Relaxed surfaces of La6Sr21O26 (R3m)

Miller indices refer to the conventional cell with roughly a = 11.0 Å, c = 26.9 Å. A slab's termination, or an adsorbate's site, needn't be the most stable one. Unless it was free, the lattice is the bulk crystal's, which may come from another functional.

A (10-11) slab (12 La, 52 O and 42 Sr atoms, net moment 4 μB), relaxed in r2SCAN with the first 62 atoms held:
106
Lattice="10.9535 0 0 5.4768 9.5135 0 0 0 33.5639" pbc="T T F"
O 5.477 1.019 12.324
O 1.761 1.098 12.321
O 9.192 1.098 12.321
O 10.954 4.131 12.329
O 5.477 7.373 12.282
O 9.123 7.379 12.304
O 12.784 7.379 12.304
O 3.609 4.179 12.374
O 7.345 4.179 12.374
Sr 5.477 3.145 13.791
La 1.849 3.162 13.802
La 9.104 3.162 13.802
Sr 3.657 6.328 13.794
Sr 7.296 6.328 13.794
Sr 10.954 6.329 13.812
Sr 5.477 9.45 13.807
Sr 9.137 9.468 13.79
Sr 12.77 9.468 13.79
O 3.589 2.119 15.234
O 7.364 2.119 15.234
O 10.954 2.112 15.195
O 9.102 5.19 15.239
O 12.805 5.19 15.239
O 5.477 5.255 15.287
O 7.321 8.435 15.293
O 14.586 8.435 15.293
O 10.954 8.472 15.268
Sr 1.822 1.013 16.793
Sr 5.477 1.036 16.771
Sr 9.132 1.013 16.793
Sr 10.954 4.138 16.771
Sr 3.649 4.197 16.778
Sr 7.305 4.197 16.778
Sr 5.477 7.376 16.767
La 9.171 7.395 16.797
La 12.736 7.395 16.797
O 3.652 0.009 18.251
O 7.302 0.009 18.251
O 1.84 3.112 18.267
O 9.114 3.112 18.267
O 5.477 3.206 18.319
O 3.721 6.265 18.292
O 7.233 6.265 18.292
O 5.477 9.478 18.263
La 5.477 5.25 19.729
Sr 7.319 8.418 19.748
La 10.954 8.42 19.702
Sr 14.588 8.418 19.748
Sr 3.639 2.059 19.761
Sr 7.315 2.059 19.761
Sr 10.954 2.062 19.763
Sr 9.106 5.203 19.787
Sr 12.801 5.203 19.787
O 5.477 1.012 21.229
O 1.83 1.018 21.251
O 9.123 1.018 21.251
O 10.954 4.172 21.271
O 3.716 4.25 21.269
O 7.238 4.25 21.269
O 5.477 7.283 21.276
O 9.086 7.331 21.321
O 12.822 7.331 21.321
Sr 10.954 4.13 7.944
Sr 9.122 7.658 7.923
Sr 12.785 7.658 7.923
Sr 5.477 7.728 7.98
O 10.954 6.293 9.206
O 9.376 3.241 9.533
O 12.531 3.241 9.533
O 3.818 6.463 9.506
O 7.135 6.463 9.506
O 9.127 9.298 9.535
O 12.781 9.298 9.535
O 5.477 9.393 9.626
Sr 3.572 2.005 10.432
Sr 7.382 2.005 10.432
La 10.954 1.972 10.633
Sr 9.109 5.312 10.744
Sr 12.798 5.312 10.744
La 5.477 5.432 10.699
Sr 7.349 8.494 10.897
Sr 10.954 8.487 10.868
Sr 14.558 8.494 10.897
Sr 10.954 6.244 22.695
Sr 5.477 9.466 22.665
Sr 9.163 3.178 22.837
Sr 12.744 3.178 22.837
La 3.628 6.296 22.762
La 7.325 6.296 22.762
Sr 9.221 9.433 22.753
Sr 12.687 9.433 22.753
Sr 5.477 3.102 23.326
O 9.012 5.414 23.927
O 12.895 5.414 23.927
O 5.477 5.555 24.012
O 3.373 1.883 24.163
O 7.58 1.883 24.163
O 10.954 1.746 24.33
O 10.954 8.108 24.262
O 7.334 8.478 24.262
O 14.573 8.478 24.262
La 1.93 0.954 25.58
La 9.023 0.954 25.58
Sr 9.237 7.04 25.693
Sr 12.671 7.04 25.693
Sr 5.477 7.182 25.881

A (10-11) slab (12 La, 52 O and 42 Sr atoms, net moment 1.5 μB), relaxed in r2SCAN with the first 53 atoms held:
106
Lattice="10.9535 0 0 5.4768 9.5135 0 0 0 32.0804" pbc="T T F"
Sr 5.477 3.145 12.308
La 1.849 3.162 12.318
La 9.104 3.162 12.318
Sr 3.657 6.328 12.31
Sr 7.296 6.328 12.31
Sr 10.954 6.329 12.329
Sr 5.477 9.45 12.324
Sr 9.137 9.468 12.307
Sr 12.77 9.468 12.307
O 10.954 2.112 13.712
O 3.589 2.119 13.75
O 7.364 2.119 13.75
O 9.102 5.19 13.755
O 12.805 5.19 13.755
O 5.477 5.255 13.803
O 7.321 8.435 13.81
O 14.586 8.435 13.81
O 10.954 8.472 13.784
Sr 1.822 1.013 15.31
Sr 5.477 1.036 15.287
Sr 9.132 1.013 15.31
Sr 10.954 4.138 15.287
Sr 3.649 4.197 15.294
Sr 7.305 4.197 15.294
Sr 5.477 7.376 15.284
La 9.171 7.395 15.313
La 12.736 7.395 15.313
O 3.652 0.009 16.767
O 7.302 0.009 16.767
O 1.84 3.112 16.784
O 9.114 3.112 16.784
O 5.477 3.206 16.836
O 3.721 6.265 16.808
O 7.233 6.265 16.808
O 5.477 9.478 16.78
La 5.477 5.25 18.245
La 10.954 8.42 18.218
Sr 3.639 2.059 18.277
Sr 7.315 2.059 18.277
Sr 10.954 2.062 18.28
Sr 9.106 5.203 18.304
Sr 12.801 5.203 18.304
Sr 7.319 8.418 18.265
Sr 14.588 8.418 18.265
O 5.477 1.012 19.746
O 1.83 1.018 19.768
O 9.123 1.018 19.768
O 10.954 4.172 19.788
O 3.716 4.25 19.785
O 7.238 4.25 19.785
O 5.477 7.283 19.793
O 9.086 7.331 19.838
O 12.822 7.331 19.838
O 10.954 6.375 8.155
O 3.66 0.055 8.436
O 7.294 0.055 8.436
O 3.799 6.157 8.434
O 7.155 6.157 8.434
O 10.954 0.017 8.492
O 1.846 3.167 8.527
O 9.108 3.167 8.527
La 10.954 2.09 9.032
Sr 7.327 8.371 9.144
Sr 14.58 8.371 9.144
Sr 9.126 5.321 9.237
Sr 12.781 5.321 9.237
Sr 10.954 8.49 9.187
La 5.477 5.276 9.277
Sr 3.618 2.063 9.374
Sr 7.336 2.063 9.374
O 5.477 7.245 11.008
O 5.477 1.111 11.058
O 3.614 4.157 11.122
O 7.339 4.157 11.122
O 9.149 7.339 11.111
O 12.758 7.339 11.111
O 1.84 1.148 11.174
O 9.114 1.148 11.174
O 10.954 4.162 11.214
Sr 5.477 9.487 21.245
Sr 1.817 3.106 21.262
Sr 5.477 3.077 21.289
Sr 9.137 3.106 21.262
La 7.328 6.325 21.336
Sr 10.954 6.295 21.291
La 14.579 6.325 21.336
Sr 9.143 9.48 21.283
Sr 12.764 9.48 21.283
O 5.477 5.254 22.591
O 10.954 2.039 22.684
O 3.617 2.064 22.727
O 7.336 2.064 22.727
O 9.051 5.258 22.656
O 12.856 5.258 22.656
O 7.301 8.382 22.665
O 14.606 8.382 22.665
O 10.954 8.4 22.756
La 1.756 1.034 24.28
Sr 5.477 1.01 24.309
La 9.198 1.034 24.28
Sr 10.954 4.132 24.288
Sr 3.621 4.186 24.266
Sr 7.332 4.186 24.266
Sr 9.148 7.411 24.347
Sr 12.76 7.411 24.347
Sr 5.477 7.464 24.344
